Relaxed structures from a DFT study of the aqueous cleavage of the Si-O bond of Si(OH)3-OSiH3 (a cluster model of SiO2) by HF; 1 further explicit water

They can include metastable forms and fragments. Learned potentials proposed many of the starting structures.

The reactants' complex (1 F, 9 H, 5 O and 2 Si atoms, singlet), relaxed in B3LYP-D4 in a continuum of water:
17
pbc="F F F"
O 0.703 1.218 -0.709
Si -0.289 0.053 -1.331
O -0.344 0.074 -2.96
O -1.772 0.352 -0.742
O 0.272 -1.417 -0.955
Si 0.836 -2.478 0.174
F -1.986 1.046 1.904
O 0.219 2.035 1.868
H 1.643 1.212 -0.948
H -0.687 0.863 -3.406
H -1.906 0.561 0.208
H -0.259 -2.844 1.103
H 1.945 -1.854 0.933
H 1.32 -3.681 -0.538
H -1.056 1.467 1.955
H 0.527 1.789 0.961
H 0.834 1.603 2.483

The products' complex (1 F, 9 H, 5 O and 2 Si atoms, singlet), relaxed in B3LYP-D4 in a continuum of water:
17
pbc="F F F"
O 1.801 -0.316 -0.374
Si 1.74 -0.787 1.173
O 0.379 -1.566 1.575
O 3.053 -1.659 1.571
O -0.524 0.626 -1.329
Si -0.908 2.228 -1.548
F 1.887 0.511 2.12
O -1.949 -1.005 0.283
H 0.981 0.06 -0.79
H -0.48 -1.372 1.122
H 3.193 -2.525 1.16
H -2.162 2.363 -2.33
H -1.075 2.916 -0.244
H 0.225 2.818 -2.294
H -2.626 -0.579 0.834
H -2.392 -1.766 -0.127
H -1.141 0.053 -0.803

An intermediate (1 F, 9 H, 5 O and 2 Si atoms, singlet), relaxed in B3LYP-D4 in a continuum of water:
17
pbc="F F F"
O -1.314 1.143 0.372
Si -0.197 0.447 -1.038
O -1.596 0.466 -1.929
O 0.706 1.811 -0.765
O 0.104 -0.873 -0.09
Si 1.027 -2.233 -0.199
F 0.769 -0.089 -2.331
O -0.064 1.33 2.659
H -2.142 0.653 0.505
H -1.491 0.136 -2.834
H 1.499 1.874 -1.318
H 2.461 -1.89 -0.369
H 0.591 -3.083 -1.334
H 0.852 -2.982 1.067
H -0.865 1.211 1.276
H -0.625 1.613 3.399
H 0.286 0.465 2.928

An intermediate (1 F, 9 H, 5 O and 2 Si atoms, singlet), relaxed in B3LYP-D4 in a continuum of water:
17
pbc="F F F"
O 0.477 -0.991 1.657
Si 0.407 -1.235 0.014
O -1.08 -1.508 -0.678
O 1.705 -0.831 -0.943
O -0.002 0.624 -0.123
Si 0.8 1.802 -1.038
F 0.819 -2.88 0.103
O -2.073 1.379 1.179
H 0.654 -1.797 2.164
H -1.298 -2.447 -0.776
H 2.286 -1.562 -1.198
H 2.177 1.984 -0.543
H 0.009 3.032 -0.807
H 0.772 1.441 -2.468
H -0.832 0.916 0.404
H -2.853 0.858 0.923
H -1.966 1.215 2.131
